Relaxed structures: Ni on Si(111)

The contact is strained to fit the semiconductor's face, in one or more orientations, and the learned potential PET-MAD chose the terminations. DFT then relaxed each cell, with the semiconductor's middle held.

A periodic cell with two interfaces (Ni49Si49), relaxed in r2SCAN:
98
Lattice="0 6.6622 0 -5.7697 -3.3311 0 2.3307 -1.7224 37.4062" pbc="T T T"
Si -3.846 0 1.178
Si 0 0 1.178
Si -1.923 3.331 1.178
Si -3.846 -2.221 1.963
Si -1.923 1.11 1.963
Si 0 4.442 1.963
Si -3.846 -2.221 4.318
Si -1.923 1.11 4.318
Si 0 4.441 4.318
Si -1.923 -1.11 5.104
Si -3.846 2.221 5.104
Si 0 2.221 5.104
Si -3.852 2.223 7.447
Si 0.002 2.217 7.441
Si -1.926 -1.09 7.492
Si -1.914 3.323 8.209
Si -3.872 0.011 8.262
Si 0.026 0.011 8.278
Si -1.895 3.084 10.549
Si -4.183 0.19 10.6
Si 0.338 0.219 10.624
Ni -1.917 0.861 10.973
Si -2.004 -1.311 11.188
Ni -3.865 2.241 11.729
Ni 0.009 2.244 11.752
Ni -0.467 -0.376 12.713
Ni -3.439 -0.316 12.732
Ni -1.955 3.791 12.81
Si -4.26 -2.471 13.036
Si -1.944 1.5 13.142
Si 0.374 4.195 13.059
Ni -0.007 2.169 14.429
Ni -3.251 -1.66 14.897
Ni 0.8 -0.263 14.883
Ni -1.655 0.202 14.911
Ni -4.055 0.735 14.893
Ni -0.833 4.569 14.922
Ni -2.512 2.683 14.951
Ni -4.694 -2.127 16.804
Ni -1.366 1.68 16.844
Ni 0.267 3.545 16.818
Ni -2.208 -2.598 16.904
Ni -0.553 -0.711 16.899
Ni -3.021 -0.23 16.885
Ni -3.865 2.14 16.876
Ni -3.603 -3.083 18.82
Ni -4.419 -0.713 18.809
Ni -0.289 0.73 18.821
Ni -2.76 1.2 18.834
Ni -1.099 3.107 18.833
Ni 0.525 4.997 18.842
Ni -1.925 -1.17 18.853
Ni -3.305 -1.653 20.782
Ni 0.788 -0.226 20.805
Ni -1.658 0.258 20.826
Ni -4.159 0.719 20.794
Ni -0.011 2.158 20.79
Ni -2.509 2.647 20.77
Ni -0.849 -2.117 20.867
Ni -3.06 -0.254 22.743
Ni 1.089 1.213 22.74
Ni -1.406 1.737 22.724
Ni -3.863 2.122 22.744
Ni -2.254 -2.629 22.823
Ni 0.247 3.565 22.854
Ni -0.55 -0.681 23.03
Si -0.272 1.091 24.573
Si -2.139 -1.244 24.672
Ni -2.64 1.137 24.676
Si 0.665 4.834 24.746
Ni -3.899 -3.214 24.805
Ni 1.397 2.639 24.969
Ni -1.192 3.259 25.084
Si -1.757 0.653 26.672
Si -2.95 -2.79 26.762
Ni -1.045 -1.565 26.824
Ni 0.467 1.098 26.818
Ni -3.788 1.733 26.807
Si 0.336 3.356 26.904
Ni -3.364 -0.698 27.67
Si -1.525 -1.703 29.106
Si -3.454 1.625 29.069
Si 0.402 1.621 29.085
Si 0.403 -0.599 29.924
Si -1.527 2.723 29.924
Si -3.447 -0.583 29.993
Si -3.439 -0.612 32.303
Si 0.407 -0.612 32.303
Si -1.516 2.719 32.303
Si -3.439 -2.833 33.088
Si -1.516 0.498 33.088
Si 0.407 3.829 33.088
Si -3.439 -2.833 35.443
Si -1.516 0.498 35.443
Si 0.407 3.829 35.443
Si -1.516 -1.722 36.228
Si -3.439 1.609 36.228
Si 0.407 1.609 36.228

A periodic cell with two interfaces (Ni49Si45), relaxed in r2SCAN:
94
Lattice="0 6.6622 0 -5.7697 -3.3311 0 -2.0708 1.7036 34.828" pbc="T T T"
Si -3.846 0 1.178
Si -5.77 3.331 1.178
Si -1.923 3.331 1.178
Si -5.77 1.11 1.963
Si -1.923 1.11 1.963
Si -3.846 4.442 1.963
Si -5.77 1.11 4.318
Si -1.923 1.11 4.318
Si -3.846 4.442 4.318
Si -5.77 -1.11 5.104
Si -3.846 2.221 5.104
Si -1.923 5.552 5.104
Si -5.614 -1.029 7.434
Si -3.883 2.257 7.452
Si -1.904 5.506 7.453
Si -1.916 3.149 8.383
Si -3.672 0.102 8.473
Si -5.894 3.396 8.496
Ni -5.818 1.109 8.555
Ni -3.795 4.462 8.58
Ni -5.926 -1.256 9.741
Ni -3.912 2.079 9.916
Ni -2.047 3.738 10.57
Ni -3.437 -0.401 10.655
Ni -6.312 2.874 10.655
Si -5.494 0.706 10.944
Si -1.969 1.387 10.926
Si -4.346 4.126 10.935
Ni -5.846 -1.247 12.423
Ni -1.769 0.145 12.771
Ni -4.183 0.674 12.779
Ni -2.578 2.572 12.761
Ni -5.018 3.006 12.78
Ni -0.924 4.512 12.758
Ni -3.325 4.923 12.763
Ni -4.478 -0.793 14.691
Ni -2.81 1.136 14.748
Ni -5.291 1.584 14.748
Ni -1.16 3.029 14.674
Ni -6.122 4.001 14.684
Ni -3.652 3.507 14.753
Ni -2 5.41 14.773
Ni -3.106 -0.307 16.699
Ni -5.571 0.152 16.69
Ni -1.426 1.596 16.684
Ni -3.921 2.067 16.699
Ni -6.37 2.552 16.686
Ni -2.261 3.968 16.702
Ni -4.752 4.449 16.697
Ni -2.524 2.545 18.643
Ni -1.697 6.803 18.637
Ni -5.838 -1.267 18.664
Ni -4.195 0.641 18.681
Ni -6.639 1.126 18.684
Ni -5.002 2.998 18.688
Ni -3.362 4.929 18.664
Ni -6.921 -0.308 20.642
Ni -2.766 1.08 20.573
Ni -3.611 3.504 20.643
Ni -1.985 5.423 20.649
Ni -4.476 -0.761 20.69
Ni -6.083 3.931 20.662
Ni -5.275 1.561 20.901
Si -3.576 2.031 22.399
Si -4.614 4.51 22.431
Ni -1.389 1.552 22.593
Si -6.673 2.617 22.598
Si -5.705 0.066 22.671
Ni -2.257 4.011 22.669
Ni -4.91 1.604 24.185
Ni -5.781 3.852 24.32
Ni -4.23 5.83 24.33
Si -2.555 0.833 24.437
Si -3.444 3.621 24.572
Ni -1.725 5.342 24.723
Ni -6.991 -0.518 24.779
Si -5.874 1.754 26.382
Si -3.984 5.111 26.555
Si -2.131 1.784 26.683
Si -5.918 -0.444 27.32
Si -2.023 6.164 27.346
Si -4.054 2.883 27.406
Si -5.917 -0.517 29.724
Si -3.994 2.814 29.724
Si -2.071 6.145 29.724
Si -3.994 0.593 30.51
Si -5.917 3.924 30.51
Si -2.071 3.924 30.51
Si -3.994 0.593 32.865
Si -5.917 3.924 32.865
Si -2.071 3.924 32.865
Si -5.917 1.704 33.65
Si -2.071 1.704 33.65
Si -3.994 5.035 33.65

A periodic cell with two interfaces (Ni78Si81), relaxed in r2SCAN:
159
Lattice="0 6.6622 0 -9.6161 -3.3311 0 2.5379 3.5563 35.9802" pbc="T T T"
Si -7.693 0 1.178
Si -3.846 0 1.178
Si -5.77 3.331 1.178
Si -1.923 3.331 1.178
Si 0 6.662 1.178
Si -7.693 -2.221 1.963
Si -5.77 1.11 1.963
Si -1.923 1.11 1.963
Si -3.846 4.441 1.963
Si 0 4.442 1.963
Si -7.693 -2.221 4.318
Si -5.77 1.11 4.318
Si -1.923 1.11 4.318
Si -3.846 4.441 4.318
Si 0 4.441 4.318
Si -5.77 -1.11 5.103
Si -7.693 2.221 5.103
Si -3.846 2.221 5.103
Si 0 2.221 5.103
Si -1.923 5.552 5.103
Si -3.813 2.173 7.409
Si -5.807 -1.084 7.46
Si -7.734 2.267 7.498
Si -0.057 2.268 7.478
Si -2.046 5.577 7.457
Si -5.67 3.34 8.135
Si -1.987 3.357 8.249
Si -0.104 6.684 8.168
Si -7.724 0.011 8.262
Si -3.947 0.031 8.39
Ni -6.676 1.888 9.693
Si -5.052 3.509 10.461
Si -2.587 3.515 10.542
Si -0.422 6.798 10.489
Si -7.411 -0.136 10.594
Ni -5.008 0.1 10.552
Si -2.803 0.169 10.665
Si -7.619 3.514 10.859
Ni 0.716 1.803 11.661
Ni -3.795 1.93 11.675
Ni -6.23 5.011 11.744
Ni -1.601 5.168 11.678
Si -6.152 1.707 11.998
Si 0.681 5.081 12.106
Si -1.511 1.848 12.159
Si -3.962 5.178 12.152
Ni -7.564 0.14 12.957
Ni -7.547 3.359 13.123
Ni -5.132 0.142 13.184
Ni -2.748 0.181 13.164
Ni -5.13 3.41 13.161
Ni -2.726 3.521 13.173
Ni -0.351 3.461 13.197
Ni -0.35 6.804 13.195
Ni 0.878 1.794 14.432
Ni -6.364 5.121 14.413
Ni -6.354 1.763 14.485
Ni -3.938 1.811 14.476
Ni -1.543 1.808 14.532
Ni -3.952 5.124 14.508
Ni -1.541 5.145 14.468
Ni 0.865 5.106 14.505
Ni -7.552 0.104 15.718
Ni -5.149 0.125 15.734
Ni -7.549 3.466 15.721
Ni -5.161 3.458 15.732
Ni -2.748 6.793 15.746
Ni -0.33 6.793 15.743
Ni -2.744 3.47 15.758
Ni -0.337 3.463 15.751
Ni -6.355 1.792 16.993
Ni -3.952 1.793 17.022
Ni -1.545 1.79 17.018
Ni 0.873 1.792 17.002
Ni -6.357 5.122 17.014
Ni -3.954 5.126 17.008
Ni -1.533 5.132 16.998
Ni 0.86 5.124 17.02
Ni -5.152 0.134 18.275
Ni -7.558 0.16 18.3
Ni -7.562 3.424 18.297
Ni -5.154 3.455 18.284
Ni -2.749 3.468 18.278
Ni -0.331 3.468 18.283
Ni -2.744 6.783 18.281
Ni -0.34 6.777 18.294
Ni -6.383 1.797 19.533
Ni -1.572 1.81 19.489
Ni 0.907 1.784 19.452
Ni -6.353 5.12 19.547
Ni -3.929 5.116 19.52
Ni -1.53 5.109 19.539
Ni -3.929 1.806 19.587
Ni 0.83 5.136 19.698
Ni -5.165 0.114 20.792
Ni -5.131 3.452 20.835
Ni -0.288 3.205 20.857
Ni -7.567 3.513 20.931
Ni -2.684 6.784 20.894
Ni -0.323 7.069 20.922
Ni -7.565 0.081 20.956
Ni -2.694 3.487 21.017
Si -0.923 5.098 21.706
Si -6.336 1.804 21.851
Si -4.02 5.173 21.859
Ni -3.984 1.669 22.215
Ni -6.339 5.108 22.285
Si 0.931 8.448 22.32
Ni -1.457 2.022 22.61
Si -2.563 6.843 23.214
Ni -4.726 3.629 23.375
Ni 0.053 3.85 23.361
Ni -2.387 4.518 23.382
Ni -0.27 6.541 23.391
Ni -7.119 0.439 23.529
Ni -7.306 3.056 23.472
Ni -4.622 6.039 24.039
Si -5.297 1.58 24.189
Si -6.875 5.097 24.566
Ni -3.101 1.912 24.665
Si -0.659 1.719 24.811
Si -0.152 5.264 25.265
Si -3.709 4.225 25.397
Ni -2.402 6.148 25.399
Si -7.354 1.687 25.534
Ni -1.528 3.624 25.544
Ni 1.104 7.082 25.543
Ni 1.094 3.086 25.598
Ni -5.793 3.374 25.566
Si -3.14 6.866 27.516
Si -7.163 0.261 27.664
Si -5.131 3.576 27.728
Si 0.638 6.92 27.748
Si -1.281 3.556 27.768
Si -5.115 1.299 28.406
Si -7.056 4.699 28.516
Si -3.203 4.704 28.52
Si -1.301 7.99 28.512
Si 0.61 4.706 28.574
Si -5.155 1.336 30.877
Si -7.078 4.667 30.877
Si -3.232 4.667 30.877
Si 0.615 4.667 30.877
Si -1.309 7.998 30.877
Si -7.078 2.446 31.662
Si -3.232 2.446 31.662
Si -5.155 5.777 31.662
Si -1.309 5.777 31.662
Si 0.615 9.108 31.662
Si -7.078 2.446 34.017
Si -3.232 2.446 34.017
Si -5.155 5.777 34.017
Si -1.309 5.777 34.017
Si 0.615 9.108 34.017
Si -7.078 0.225 34.802
Si -5.155 3.556 34.802
Si -1.309 3.556 34.802
Si -3.232 6.887 34.802
Si 0.615 6.887 34.802
